Relaxed crystal structures

CaIrO3F (P63/mmc), relaxed in r2SCAN:
{"group": "P6_3/mmc", "cell": {"a": 6.551, "c": 4.978}, "sites": [["Ca", "2c", "1/3", "2/3", 0.25], ["Ir", "2a", 0, 0, 0], ["O", "6h", 0.1322, 0.2644, 0.25], ["F", "2d", "1/3", "2/3", 0.75]]}

CaIrO3F (Pca21), relaxed in r2SCAN:
{"group": "Pca2_1", "cell": {"a": 5.536, "b": 9.911, "c": 5.378}, "sites": [["Ca", "4a", 0.9861, 0.3656, 0.75], ["Ir", "4a", 0.1028, 0.1124, 0.3379], ["O", "4a", 0.8571, 0.2254, 0.4213], ["O", "4a", 0.1647, 0.2191, 0.0293], ["O", "4a", 0.8747, 0.9873, 0.1629], ["F", "4a", 0.2632, 0.4978, 0.003]]}

CaIrO3F (Pc), relaxed in r2SCAN:
{"group": "Pc", "cell": {"a": 5.018, "b": 5.75, "c": 5.416, "beta": 94.99}, "sites": [["Ca", "2a", 0.5, 0.1908, 0.75], ["Ir", "2a", 0.0221, 0.3653, 0.2794], ["O", "2a", 0.2421, 0.1245, 0.3861], ["O", "2a", 0.2283, 0.4069, 0.9727], ["O", "2a", 0.8161, 0.4035, 0.5691], ["F", "2a", 0.761, 0.1198, 0.1044]]}

CaIrO3F (P21/c), relaxed in r2SCAN:
{"group": "P2_1/c", "cell": {"a": 10.277, "b": 5.504, "c": 5.389, "beta": 93.08}, "sites": [["Ca", "4e", 0.3704, 0.9846, 0.7368], ["Ir", "4e", 0.1247, 0.1055, 0.1169], ["O", "4e", 0.0236, 0.1207, 0.7957], ["O", "4e", 0.2263, 0.1565, 0.4472], ["O", "4e", 0.2347, 0.8594, 0.0497], ["F", "4e", 0.4966, 0.2512, 0.004]]}

CaIrO3F (Pn-3), relaxed in r2SCAN:
{"group": "Pn-3", "origin": 2, "cell": {"a": 9.466}, "sites": [["Ca", "8e", 0.3787, 0.3787, 0.3787], ["Ca", "4b", 0, 0, 0], ["Ir", "12g", 0.4101, 0.75, 0.25], ["O", "12f", 0.6156, 0.25, 0.25], ["O", "24h", 0.5944, 0.2404, 0.5438], ["F", "8e", 0.1413, 0.1413, 0.1413], ["F", "4c", 0.5, 0.5, 0.5]]}

CaIrO3F (Pnn2), relaxed in r2SCAN:
{"group": "Pnn2", "cell": {"a": 9.453, "b": 9.437, "c": 9.49}, "sites": [["Ca", "4c", 0.1028, 0.3391, 0], ["Ca", "4c", 0.1589, 0.6128, 0.2528], ["Ca", "4c", 0.2458, 0.251, 0.3765], ["Ir", "2a", 0, 0, 0.2872], ["Ir", "2a", 0, 0, 0.9676], ["Ir", "4c", -0.0006, 0.1598, 0.6298], ["Ir", "4c", 0.16, 0.5013, 0.6234], ["O", "2b", 0, 0.5, 0.4942], ["O", "2b", 0, 0.5, 0.756], ["O", "4c", 0.0071, 0.8336, 0.8376], ["O", "4c", 0.0052, 0.8626, 0.1214], ["O", "4c", 0.0164, 0.1509, 0.426], ["O", "4c", 0.1328, -0.0002, 0.6432], ["O", "4c", 0.1577, 0.7078, 0.6343], ["O", "4c", 0.1572, 0.2936, 0.6175], ["O", "4c", 0.1967, 0.0136, 0.2647], ["O", "4c", 0.2089, 0.9952, 0.9596], ["F", "4c", 0.0928, 0.3829, 0.2362], ["F", "4c", 0.1252, 0.5896, 0.0123], ["F", "4c", 0.2318, 0.7767, 0.3757]]}

CaIrO3F (Pca21), relaxed in r2SCAN:
{"group": "Pca2_1", "cell": {"a": 5.531, "b": 29.665, "c": 5.38}, "sites": [["Ca", "4a", 0.9691, 0.1206, 0.75], ["Ca", "4a", 0.4899, 0.3635, 0.755], ["Ca", "4a", -0.0027, 0.4542, 0.7536], ["Ir", "4a", 0.1035, 0.0376, 0.3349], ["Ir", "4a", 0.1036, 0.2037, 0.1649], ["Ir", "4a", 0.6026, 0.2789, 0.1648], ["O", "4a", 0.8544, 0.0747, 0.4185], ["O", "4a", 0.1663, 0.0733, 0.0276], ["O", "4a", 0.8756, 0.9956, 0.16], ["O", "4a", 0.8543, 0.1666, 0.0813], ["O", "4a", 0.1666, 0.1679, 0.472], ["O", "4a", 0.8755, 0.2456, 0.3401], ["O", "4a", 0.3564, 0.3166, 0.0821], ["O", "4a", 0.6652, 0.3146, 0.4732], ["O", "4a", 0.3752, 0.2369, 0.3396], ["F", "4a", 0.2418, 0.4088, 0.0005], ["F", "4a", 0.7427, 0.4082, 0.0069], ["F", "4a", 0.2524, 0.4999, 0.0036]]}

CaIrO3F (Pbcn), relaxed in r2SCAN:
{"group": "Pbcn", "cell": {"a": 19.846, "b": 5.53, "c": 5.376}, "sites": [["Ca", "8d", 0.0672, 0.2429, -0.0027], ["Ir", "8d", 0.1938, 0.3524, 0.5884], ["O", "8d", 0.1375, 0.1064, 0.6713], ["O", "8d", 0.1401, 0.4156, 0.2803], ["O", "8d", 0.2565, 0.125, 0.4134], ["F", "4c", 0, 0.0134, 0.25], ["F", "4c", 0, 0.5122, 0.25]]}

CaIrO3F (Pca21), no spin, relaxed in r2SCAN:
{"group": "Pca2_1", "cell": {"a": 5.51, "b": 29.596, "c": 5.379}, "sites": [["Ca", "4a", 0.9593, 0.1206, 0.75], ["Ca", "4a", 0.4851, 0.3631, 0.7564], ["Ca", "4a", -0.0037, 0.454, 0.7533], ["Ir", "4a", 0.1046, 0.0371, 0.3307], ["Ir", "4a", 0.1046, 0.2039, 0.1693], ["Ir", "4a", 0.6028, 0.278, 0.1688], ["O", "4a", 0.8553, 0.0751, 0.4154], ["O", "4a", 0.1634, 0.0722, 0.0243], ["O", "4a", 0.8811, 0.9954, 0.1555], ["O", "4a", 0.8553, 0.1659, 0.0845], ["O", "4a", 0.1643, 0.1685, 0.475], ["O", "4a", 0.8813, 0.2457, 0.3454], ["O", "4a", 0.3574, 0.3172, 0.0891], ["O", "4a", 0.6636, 0.3131, 0.4757], ["O", "4a", 0.3804, 0.2364, 0.3443], ["F", "4a", 0.2418, 0.409, 0.0011], ["F", "4a", 0.7433, 0.4074, 0.0067], ["F", "4a", 0.2522, 0.5001, 0.0033]]}
